Relaxed structures from a DFT study of these cases:
- a Si dangling bond (backed by three N) with added O near the interface of SiO2 on Si3N4
- a Si dangling bond (backed by three N) near the interface of SiO2 on Si3N4

They can include metastable forms and reference structures, such as a clean host or a free molecule. Learned potentials proposed many of the starting structures, and made any amorphous part.

A periodic cell (H10N81O76Si97, charge +1), relaxed in r2SCAN:
264
Lattice="11.3 0 0 0 11.3 0 0.0291 0.0511 25.4063" pbc="T T T"
O 6.31 10.133 0.135
Si 6.881 8.614 0.234
N 1.807 6.466 0.323
Si 3.216 9.725 0.293
O 10.515 10.58 0.302
O 8.992 5.894 0.377
N 10.725 7.859 0.421
Si 9.642 2.238 0.656
O 4.993 5.93 0.795
N 4.194 8.361 0.809
O 11.084 2.944 0.931
N 1.678 9.261 0.863
Si 1.156 2.013 1.041
Si 6.117 4.799 1.067
N 3.777 11.138 1.083
N 8.302 3.075 1.247
Si 3.482 3.822 1.307
Si 5.508 10.901 1.27
Si 10.021 6.609 1.396
N 6.261 1.031 1.599
O 2.555 2.537 1.668
N 5.09 3.509 1.718
N 9.271 0.857 1.824
N 6.644 7.961 1.836
Si 1.546 6.13 1.94
Si 10.632 11.111 1.857
Si 7.774 1.577 2.039
N 11.222 5.509 1.984
N 0.673 0.882 2.21
N 2.731 4.961 2.326
N 7.113 5.266 2.423
Si 5.038 8.406 2.364
Si 1.312 9.185 2.558
Si 5.522 2.15 2.711
Si 8.041 3.871 2.747
N 10.987 9.764 2.846
N 5.209 10.045 2.798
Si 7.412 6.904 2.931
N 9.162 7.069 2.924
H 10.275 9.045 2.926
Si 3.761 11.011 2.875
N 1.498 7.537 3.058
N 7.091 2.534 3.388
Si 10.992 4.62 3.426
H 3.674 6.841 3.455
N 2.385 10.178 3.503
N 4.311 1.258 3.627
N 0.884 3.431 3.739
N 9.486 3.87 3.694
N 4.436 7.46 3.688
Si 0.708 1.698 3.816
Si 2.397 4.239 3.835
H 9.687 1.586 3.882
N 10.464 1.306 4.457
N 11.191 5.988 4.639
Si 9.693 6.717 4.561
N 6.864 7.258 4.607
N 2.442 5.663 4.727
Si 1.371 6.917 4.699
N 1.953 1.142 4.901
N 3.442 3.513 4.986
Si 3.529 1.849 5.097
Si 1.893 10.713 5.083
H 7.388 2.412 5.209
Si 5.256 7.149 5.161
N 8.541 5.513 5.268
Si 9.057 3.906 5.396
N 0.332 10.392 5.667
Si 10.284 0.295 5.764
N 9.276 7.782 5.861
N 8.053 2.66 5.953
Si 3.311 4.963 5.959
N 4.871 5.644 6.049
Si 7.823 6.824 5.986
H 11.022 4.76 6.239
N 1.866 7.702 6.188
N 3.087 10.146 6.222
N 8.917 10.679 6.265
H 5.559 10.642 6.441
N 5.077 8.241 6.549
N 10.282 4.138 6.558
N 4.188 1.526 6.678
Si 3.357 8.53 6.768
Si 9.3 9.092 6.907
Si 4.288 11.128 6.977
N 10.744 0.854 7.287
N 2.267 5.157 7.363
N 7.008 6.549 7.439
Si 0.368 10.635 7.369
Si 5.798 5.261 7.471
Si 7.467 2.487 7.557
N 6.067 3.539 7.657
Si 1.836 6.794 7.711
N 7.702 9.167 7.752
Si 7.987 10.906 7.75
N 6.803 0.874 7.926
Si 6.351 8.133 7.899
N 10.758 9.296 7.954
N 1.636 0.21 8.143
Si 4.672 2.541 8.092
Si 10.25 3.868 8.242
N 0.561 3.169 8.292
N 3.185 7.68 8.297
Si 0.525 1.486 8.396
N 8.951 2.745 8.493
Si 1.959 4.075 8.651
N 4.217 10.845 8.702
N 3.253 3.077 8.874
N 4.895 5.538 8.874
N 0.637 6.987 8.938
N 8.895 11.198 9.184
Si 5.666 0.371 9.252
Si 0.24 8.634 9.314
N 10.206 5.076 9.393
Si 2.598 10.976 9.446
Si 4.3 7.019 9.465
N 5.608 8.158 9.479
Si 9.407 1.5 9.604
H 5.271 4.991 9.643
N 5.095 1.862 9.713
N 1.695 9.556 9.874
N 11.097 1.296 9.965
N 1.703 4.824 10.174
Si 0.242 5.743 10.177
H 8.937 6.198 10.272
N 6.485 10.645 10.29
Si 3.568 2.305 10.432
N 2.412 1.002 10.673
Si 8.063 11.189 10.687
O 8.698 6.958 10.844
N 10.899 8.689 10.895
Si 5.866 9.148 10.87
N 8.431 1.597 10.983
N 3.84 6.512 11.041
Si 0.648 0.879 11.39
Si 2.917 5.029 11.371
Si 1.163 9.22 11.481
N 3.667 3.485 11.716
Si 9.935 7.515 11.719
N 11.168 6.256 11.807
N 4.447 9.204 11.91
O 7.019 8.768 11.966
N 8.705 10.778 12.241
Si 3.751 7.663 12.329
N 0.941 10.692 12.278
N 2.021 8.021 12.404
Si 9.075 1.196 12.504
N 10.78 1.622 12.594
O 2.214 5.419 12.79
O 5.591 4.765 12.92
Si 1.13 6.619 12.935
Si 7.431 9.964 13.022
N 6.082 11.094 13.037
Si 4.53 3.558 13.268
N 9.568 8.158 13.259
Si 4.604 10.272 13.326
H 10.136 8.985 13.425
O 3.25 11.151 13.529
O 5.412 2.266 13.607
O 8.041 1.657 13.688
N 4.643 7.075 13.75
Si 1.689 10.763 13.814
Si 5.997 5.98 13.913
O 7.439 6.767 13.917
Si 6.506 1.166 13.978
Si 0.112 1.914 14.14
O 1.21 3.088 14.176
O 0.807 6.891 14.51
Si 8.412 7.952 14.51
O 0.89 0.577 14.628
O 3.602 3.766 14.621
O 1.504 9.434 14.677
N 7.577 9.463 14.662
N 4.847 9.567 14.903
O 10.261 2.225 15.207
Si 4.506 7.937 15.248
O 6.16 5.169 15.32
Si 2.251 3.297 15.42
O 6.391 0.543 15.486
Si 1.51 8.026 15.459
Si 6.289 10.201 15.648
O 3.034 7.636 15.824
O 9.156 7.776 15.931
O 2.433 1.871 16.228
O 5.623 7.418 16.329
O 1.522 4.359 16.458
Si 6.326 5.986 16.706
Si 10.242 2.005 16.805
O 10.506 5.788 16.816
O 0.802 8.242 16.884
O 8.751 1.548 17.152
Si 9.313 6.802 17.211
O 0.089 0.97 17.253
O 7.83 6.123 17.297
O 6.163 9.961 17.255
Si 1.695 0.901 17.361
Si 0.209 4.669 17.408
O 1.973 10.577 17.47
O 10.58 3.367 17.574
O 5.482 5.155 17.763
Si 1.215 9.261 18.093
O 4.691 2.8 18.352
Si 7.977 1.792 18.541
O 7.286 3.26 18.581
O 9.673 7.521 18.635
Si 5.835 10.775 18.626
O 6.837 0.708 18.717
O 2.265 1.585 18.72
Si 5.808 3.915 18.731
O 11.094 9.724 18.729
O 4.378 0.166 18.752
O 0.597 5.124 18.897
Si 3.833 1.653 19.114
O 2.09 8.402 19.187
Si 9.981 8.853 19.527
O 9.06 1.499 19.7
O 8.561 9.58 19.768
O 6.03 9.842 19.944
O 5.734 4.603 20.187
O 3.841 6.561 20.2
Si 0.739 4.98 20.498
Si 2.509 7.471 20.467
O 3.935 2.123 20.657
O 1.833 3.808 20.72
O 1.323 6.443 20.94
Si 7.374 9.844 20.855
O 10.613 8.743 21.035
Si 4.836 5.607 21.078
Si 8.969 0.993 21.233
O 10.654 4.553 21.291
Si 3.135 3.244 21.497
O 7.669 11.326 21.497
O 10.242 0.067 21.605
O 2.894 8.459 21.709
O 8.953 2.41 22.027
O 3.978 4.55 21.972
O 5.796 6.526 21.979
O 7.281 8.709 22.014
Si 10.841 9.957 22.116
Si 10.04 3.547 22.447
O 1.118 10.266 22.364
O 2.664 2.446 22.801
Si 6.819 7.396 22.864
Si 2.191 9.206 22.944
O 11.277 2.664 22.984
O 8.103 6.483 23.278
O 10.126 9.447 23.477
Si 1.403 2.918 23.656
O 9.339 4.313 23.707
O 1.445 4.601 23.74
O 1.276 8.141 23.773
O 3.683 6.54 23.988
O 3.225 9.818 24.053
Si 8.334 5.355 24.429
N 6.122 7.773 24.392
Si 2.545 5.492 24.549
H 9.562 1.775 24.702
O 1.499 1.863 24.892
O 6.915 4.765 25.013
Si 4.705 7.162 25.118
Si 9.967 9.258 25.063
O 3.366 4.232 25.168
Si 1.08 7.982 25.361
O 8.454 8.879 25.366

A periodic cell (H10N81O76Si97, net moment 1 μB), relaxed in r2SCAN:
264
Lattice="11.3 0 0 0 11.3 0 0.0291 0.0511 25.4063" pbc="T T T"
O 6.306 10.144 0.129
Si 6.874 8.623 0.233
N 1.802 6.472 0.326
Si 3.216 9.732 0.297
O 10.508 10.588 0.308
O 9.001 5.899 0.361
N 10.721 7.864 0.414
Si 9.632 2.249 0.668
O 4.992 5.928 0.782
N 4.19 8.367 0.805
O 11.084 2.945 0.92
N 1.675 9.269 0.861
Si 1.155 2.014 1.043
Si 6.124 4.804 1.071
N 3.778 11.148 1.078
N 8.3 3.094 1.265
Si 3.481 3.828 1.31
Si 5.511 10.913 1.272
Si 10.014 6.616 1.4
N 6.266 1.042 1.605
O 2.559 2.537 1.656
N 5.09 3.515 1.713
N 9.264 0.866 1.814
N 6.635 7.966 1.822
Si 1.536 6.133 1.947
Si 10.623 11.124 1.871
N 11.214 5.508 1.98
Si 7.776 1.595 2.06
N 0.678 0.882 2.205
N 2.723 4.962 2.324
N 7.112 5.283 2.418
Si 5.035 8.415 2.366
Si 1.309 9.19 2.56
Si 5.521 2.16 2.716
Si 8.039 3.892 2.776
N 10.985 9.767 2.841
N 5.21 10.055 2.792
Si 7.401 6.924 2.945
N 9.157 7.098 2.899
H 10.273 9.051 2.942
Si 3.76 11.02 2.876
N 1.488 7.541 3.059
N 7.082 2.55 3.399
Si 10.988 4.614 3.429
H 3.638 6.877 3.463
N 2.387 10.181 3.498
N 4.309 1.266 3.625
N 0.885 3.424 3.726
N 9.495 3.848 3.702
N 4.415 7.482 3.683
Si 0.711 1.693 3.82
Si 2.392 4.24 3.84
H 9.713 1.81 4.054
N 10.47 1.271 4.44
Si 9.669 6.71 4.541
N 11.176 5.993 4.622
N 6.838 7.355 4.58
N 2.428 5.665 4.726
Si 1.355 6.917 4.707
N 1.96 1.137 4.898
N 3.44 3.519 4.984
Si 3.528 1.856 5.102
N 8.47 5.534 5.148
Si 1.898 10.709 5.087
H 7.396 2.457 5.228
Si 5.252 7.198 5.157
Si 9.052 3.984 5.421
N 0.335 10.388 5.661
Si 10.29 0.294 5.772
N 9.273 7.774 5.848
Si 7.798 6.829 5.93
N 8.073 2.697 5.962
Si 3.314 4.978 5.958
N 4.872 5.658 6.026
H 10.991 4.835 6.248
N 1.86 7.697 6.198
N 3.087 10.14 6.222
N 8.923 10.673 6.265
H 5.567 10.676 6.417
N 10.288 4.166 6.543
N 5.071 8.272 6.549
N 4.183 1.532 6.682
Si 3.362 8.52 6.785
Si 9.292 9.075 6.898
Si 4.291 11.128 6.963
N 10.752 0.833 7.303
N 2.275 5.155 7.368
Si 5.803 5.271 7.441
N 7.006 6.557 7.401
Si 0.368 10.616 7.367
Si 7.494 2.502 7.564
N 6.08 3.545 7.654
Si 1.835 6.785 7.722
N 7.695 9.167 7.748
Si 7.992 10.901 7.742
N 6.815 0.88 7.919
Si 6.333 8.136 7.857
N 10.758 9.277 7.954
N 1.644 0.173 8.145
Si 4.69 2.551 8.088
Si 10.309 3.8 8.175
N 0.615 3.115 8.293
N 3.168 7.682 8.315
Si 0.546 1.458 8.412
N 8.977 2.731 8.506
Si 1.966 4.053 8.641
N 4.231 10.838 8.693
N 3.285 3.09 8.886
N 4.909 5.542 8.857
N 0.607 6.959 8.94
Si 5.677 0.376 9.23
N 8.888 11.174 9.183
N 10.254 5.048 9.343
Si 0.233 8.611 9.314
Si 4.295 7.013 9.443
Si 2.609 10.95 9.44
N 5.608 8.155 9.469
Si 9.421 1.473 9.596
H 5.307 5.003 9.62
N 5.114 1.859 9.711
N 1.699 9.536 9.882
N 11.1 1.247 9.978
N 1.719 4.818 10.177
Si 0.259 5.734 10.183
N 6.473 10.653 10.298
Si 3.582 2.291 10.42
N 2.429 0.982 10.67
Si 8.063 11.178 10.671
Si 5.821 9.169 10.836
N 10.909 8.664 10.908
N 8.445 1.575 10.987
N 3.863 6.499 11.039
O 8.688 6.932 11.007
H 7.894 7.428 11.255
Si 0.661 0.85 11.382
Si 2.939 5.014 11.36
Si 1.173 9.2 11.48
N 3.684 3.469 11.718
N 11.178 6.221 11.825
Si 9.981 7.501 11.775
O 6.987 8.746 11.941
N 4.433 9.201 11.914
N 8.699 10.742 12.229
Si 3.757 7.644 12.322
N 0.954 10.669 12.289
N 2.029 7.999 12.413
Si 9.086 1.161 12.497
N 10.787 1.587 12.603
O 2.245 5.401 12.791
O 5.612 4.751 12.93
Si 1.151 6.589 12.936
Si 7.425 9.948 13.01
N 6.079 11.073 13.04
Si 4.543 3.543 13.26
N 9.63 8.157 13.323
Si 4.596 10.263 13.328
H 10.185 8.99 13.499
O 5.431 2.256 13.61
O 3.253 11.15 13.555
O 8.057 1.616 13.694
N 4.664 7.065 13.75
Si 1.692 10.745 13.82
Si 6.018 5.971 13.913
O 7.46 6.77 13.907
Si 6.516 1.148 13.973
Si 0.12 1.888 14.139
O 1.229 3.055 14.165
O 0.833 6.858 14.518
Si 8.432 7.952 14.528
O 0.888 0.55 14.648
O 3.618 3.75 14.625
O 1.522 9.413 14.686
N 7.575 9.45 14.653
N 4.845 9.553 14.906
O 10.281 2.23 15.212
Si 4.518 7.922 15.246
O 6.2 5.165 15.322
Si 2.261 3.281 15.41
O 6.392 0.53 15.486
Si 1.528 8.001 15.458
Si 6.288 10.189 15.642
O 3.051 7.613 15.832
O 9.128 7.779 15.974
O 2.439 1.861 16.233
O 5.638 7.408 16.331
O 1.52 4.344 16.444
Si 6.336 5.976 16.712
Si 10.251 2.004 16.807
O 10.501 5.78 16.817
O 0.815 8.221 16.883
O 8.755 1.551 17.144
Si 9.311 6.788 17.236
O 0.09 0.964 17.263
O 7.83 6.104 17.333
O 6.167 9.95 17.251
Si 1.697 0.89 17.361
Si 0.215 4.662 17.402
O 1.973 10.566 17.467
O 10.586 3.363 17.584
O 5.473 5.139 17.75
Si 1.219 9.247 18.089
O 4.69 2.79 18.355
Si 7.98 1.788 18.533
O 7.284 3.253 18.578
Si 5.841 10.768 18.62
O 6.841 0.702 18.704
O 2.267 1.569 18.723
Si 5.806 3.909 18.728
O 9.683 7.498 18.66
O 11.095 9.706 18.721
O 4.383 0.158 18.751
O 0.613 5.125 18.886
Si 3.834 1.643 19.118
O 2.097 8.399 19.187
Si 9.989 8.842 19.537
O 9.063 1.493 19.689
O 8.568 9.572 19.764
O 6.038 9.839 19.94
O 5.739 4.607 20.178
O 3.842 6.558 20.198
Si 0.747 4.977 20.49
Si 2.513 7.47 20.471
O 3.936 2.114 20.66
O 1.846 3.809 20.707
O 1.324 6.442 20.935
Si 7.382 9.84 20.853
O 10.621 8.744 21.041
Si 4.841 5.608 21.077
Si 8.979 0.991 21.226
O 10.659 4.549 21.274
Si 3.138 3.241 21.497
O 7.678 11.325 21.486
O 10.253 0.066 21.591
O 2.896 8.458 21.709
O 8.961 2.411 22.012
O 3.989 4.544 21.965
O 5.8 6.532 21.969
O 7.284 8.709 22.009
Si 10.849 9.961 22.122
Si 10.044 3.551 22.442
O 1.128 10.268 22.355
O 2.662 2.45 22.799
Si 6.817 7.399 22.869
Si 2.196 9.207 22.95
O 11.284 2.671 22.973
O 8.1 6.484 23.27
O 10.133 9.464 23.48
Si 1.404 2.926 23.662
O 9.336 4.322 23.685
O 1.447 4.61 23.73
O 1.276 8.145 23.773
O 3.678 6.545 23.985
O 3.228 9.826 24.051
Si 8.334 5.359 24.428
N 6.113 7.784 24.384
Si 2.54 5.5 24.557
H 9.541 1.807 24.705
O 1.498 1.866 24.888
O 6.916 4.768 25.005
Si 4.701 7.168 25.12
Si 9.964 9.268 25.071
O 3.357 4.235 25.167
O 8.445 8.883 25.338
Si 1.076 7.989 25.365

A periodic cell (H10N81O76Si97, net moment 1 μB), relaxed in HSE06:
264
Lattice="11.3 0 0 0 11.3 0 0.0291 0.0511 25.4063" pbc="T T T"
O 6.305 10.146 0.14
Si 6.869 8.626 0.242
N 1.797 6.475 0.345
Si 3.219 9.73 0.305
O 10.498 10.588 0.322
O 9.011 5.899 0.359
N 10.721 7.87 0.434
Si 9.634 2.253 0.691
O 5 5.922 0.79
N 4.196 8.369 0.811
O 11.082 2.951 0.946
N 1.679 9.269 0.875
Si 1.154 2.03 1.06
Si 6.131 4.799 1.079
N 3.781 11.145 1.088
N 8.299 3.095 1.286
Si 3.484 3.836 1.326
Si 5.511 10.91 1.284
Si 10.012 6.618 1.407
N 6.27 1.037 1.622
O 2.558 2.549 1.678
N 5.093 3.514 1.724
N 9.267 0.874 1.826
N 6.63 7.965 1.828
Si 10.624 11.13 1.879
N 11.21 5.514 1.999
Si 1.53 6.138 1.966
Si 7.777 1.598 2.074
N 0.68 0.886 2.212
N 2.72 4.968 2.336
N 7.114 5.284 2.426
Si 5.035 8.417 2.373
Si 1.308 9.197 2.57
Si 5.523 2.158 2.723
Si 8.036 3.894 2.794
N 10.987 9.774 2.849
N 5.207 10.056 2.8
Si 7.397 6.923 2.95
N 9.152 7.104 2.898
H 10.276 9.057 2.938
Si 3.759 11.021 2.882
N 1.481 7.547 3.072
N 7.081 2.548 3.411
Si 10.983 4.621 3.448
H 3.631 6.882 3.465
N 2.385 10.186 3.509
N 4.31 1.266 3.631
N 0.876 3.426 3.735
N 9.491 3.853 3.725
N 4.407 7.485 3.686
Si 0.71 1.694 3.824
Si 2.381 4.237 3.843
H 9.725 1.854 4.081
N 10.468 1.28 4.444
Si 9.657 6.716 4.536
N 11.166 6 4.635
N 6.826 7.367 4.577
N 2.416 5.663 4.728
Si 1.349 6.918 4.714
N 1.961 1.141 4.899
N 3.431 3.521 4.987
Si 3.527 1.858 5.102
N 8.449 5.551 5.13
Si 1.894 10.717 5.095
H 7.408 2.462 5.225
Si 5.243 7.2 5.157
Si 9.036 4.01 5.438
N 0.328 10.408 5.667
Si 10.286 0.307 5.776
N 9.261 7.781 5.842
Si 7.785 6.847 5.922
N 8.067 2.713 5.97
Si 3.31 4.981 5.954
N 4.867 5.66 6.019
N 1.862 7.694 6.201
N 3.074 10.142 6.234
H 10.921 4.928 6.29
N 8.92 10.685 6.267
H 5.556 10.668 6.436
N 5.062 8.27 6.549
N 10.236 4.245 6.59
N 4.181 1.532 6.68
Si 3.356 8.522 6.79
Si 9.285 9.087 6.888
Si 4.279 11.13 6.973
N 10.737 0.846 7.312
N 2.275 5.156 7.364
Si 5.793 5.274 7.434
N 6.999 6.557 7.394
Si 0.354 10.63 7.372
Si 7.481 2.504 7.567
N 6.07 3.548 7.657
Si 1.838 6.785 7.72
N 7.685 9.169 7.725
Si 7.979 10.902 7.741
N 6.803 0.883 7.919
Si 6.325 8.137 7.851
N 10.752 9.281 7.944
N 1.632 0.192 8.14
Si 4.686 2.543 8.087
Si 10.287 3.806 8.196
N 0.592 3.139 8.308
N 3.162 7.685 8.318
Si 0.534 1.474 8.418
N 8.961 2.74 8.514
Si 1.965 4.058 8.633
N 4.213 10.845 8.698
N 4.901 5.543 8.848
N 3.273 3.081 8.877
N 0.591 6.955 8.924
Si 5.666 0.369 9.235
N 8.88 11.168 9.176
Si 0.229 8.614 9.299
N 10.231 5.053 9.403
Si 4.299 7.018 9.437
Si 2.593 10.962 9.434
N 5.608 8.155 9.455
Si 9.414 1.462 9.581
H 5.295 5.003 9.61
N 5.098 1.855 9.708
N 1.684 9.543 9.864
N 11.089 1.249 9.972
N 1.73 4.827 10.165
Si 0.292 5.752 10.19
H 8.945 6.169 10.284
N 6.473 10.643 10.288
Si 3.567 2.29 10.413
N 2.407 0.988 10.663
Si 8.057 11.175 10.669
Si 5.87 9.136 10.842
O 8.713 6.908 10.876
N 10.906 8.659 10.89
N 8.441 1.573 10.97
N 3.867 6.496 11.029
Si 0.651 0.848 11.373
Si 2.948 5.019 11.355
Si 1.167 9.199 11.464
N 3.671 3.466 11.71
Si 9.957 7.487 11.722
N 11.19 6.231 11.818
O 7.025 8.756 11.941
N 4.463 9.179 11.901
N 8.707 10.758 12.226
Si 3.766 7.642 12.311
N 0.947 10.667 12.27
N 2.038 8.009 12.393
Si 9.082 1.171 12.483
N 10.788 1.589 12.589
O 2.247 5.414 12.778
O 5.588 4.741 12.93
Si 1.159 6.608 12.927
Si 7.435 9.945 12.997
N 6.089 11.072 13.028
Si 4.525 3.531 13.257
N 9.576 8.138 13.256
Si 4.617 10.244 13.306
H 10.115 8.985 13.399
O 3.266 11.119 13.512
O 5.414 2.246 13.602
O 8.043 1.642 13.662
N 4.654 7.059 13.743
Si 1.707 10.741 13.791
Si 6 5.961 13.908
O 7.441 6.746 13.913
Si 6.514 1.148 13.954
Si 0.115 1.878 14.13
O 1.174 3.085 14.201
O 0.838 6.881 14.504
Si 8.412 7.936 14.496
O 0.933 0.567 14.612
O 3.59 3.727 14.611
N 7.583 9.445 14.642
O 1.518 9.424 14.671
N 4.86 9.549 14.888
O 10.25 2.143 15.194
Si 4.521 7.923 15.234
O 6.169 5.157 15.317
Si 2.239 3.288 15.419
Si 1.533 8.02 15.448
O 6.407 0.53 15.464
Si 6.298 10.191 15.621
O 3.053 7.632 15.819
O 9.141 7.76 15.926
O 2.42 1.875 16.246
O 5.631 7.402 16.322
O 1.533 4.365 16.456
Si 6.331 5.973 16.698
Si 10.244 1.983 16.794
O 10.511 5.797 16.826
O 0.829 8.239 16.876
O 8.757 1.543 17.167
Si 9.307 6.798 17.21
O 6.165 9.966 17.234
O 0.092 0.964 17.273
O 7.83 6.109 17.299
Si 1.697 0.896 17.374
Si 0.212 4.664 17.393
O 10.58 3.366 17.515
O 1.972 10.575 17.486
O 5.49 5.137 17.753
Si 1.224 9.25 18.094
O 4.695 2.799 18.382
Si 7.982 1.787 18.55
O 7.288 3.249 18.594
O 9.656 7.52 18.634
Si 5.845 10.77 18.61
O 6.846 0.699 18.71
O 2.276 1.571 18.73
Si 5.816 3.914 18.738
O 11.1 9.694 18.731
O 4.392 0.166 18.752
O 0.59 5.082 18.892
Si 3.84 1.644 19.13
O 2.101 8.399 19.188
Si 9.978 8.843 19.534
O 9.056 1.496 19.712
O 8.563 9.575 19.771
O 6.039 9.837 19.926
O 5.75 4.624 20.18
O 3.841 6.563 20.21
Si 0.74 4.965 20.491
Si 2.508 7.467 20.472
O 3.928 2.106 20.674
O 1.844 3.807 20.722
O 1.316 6.435 20.911
Si 7.372 9.839 20.851
O 10.601 8.74 21.043
Si 4.843 5.611 21.08
Si 8.972 0.984 21.242
O 10.657 4.54 21.282
Si 3.137 3.239 21.506
O 7.668 11.32 21.493
O 10.238 0.054 21.609
O 2.874 8.449 21.718
O 8.967 2.4 22.034
O 3.996 4.539 21.957
O 5.793 6.531 21.981
O 7.266 8.707 22.006
Si 10.836 9.948 22.131
O 1.113 10.253 22.362
Si 10.043 3.549 22.452
O 2.662 2.461 22.814
Si 6.811 7.402 22.873
O 11.286 2.686 22.996
Si 2.184 9.201 22.961
O 8.09 6.486 23.278
O 10.131 9.454 23.495
Si 1.408 2.943 23.677
O 9.325 4.328 23.681
O 1.454 4.62 23.748
O 1.273 8.144 23.793
O 3.677 6.545 24.01
O 3.215 9.824 24.06
Si 8.333 5.362 24.432
N 6.113 7.786 24.392
Si 2.541 5.505 24.582
H 9.546 1.821 24.725
O 1.5 1.893 24.908
O 6.924 4.765 25.018
Si 4.707 7.166 25.134
Si 9.959 9.268 25.085
O 3.354 4.238 25.186
Si 1.075 7.992 25.384
O 8.442 8.885 25.355
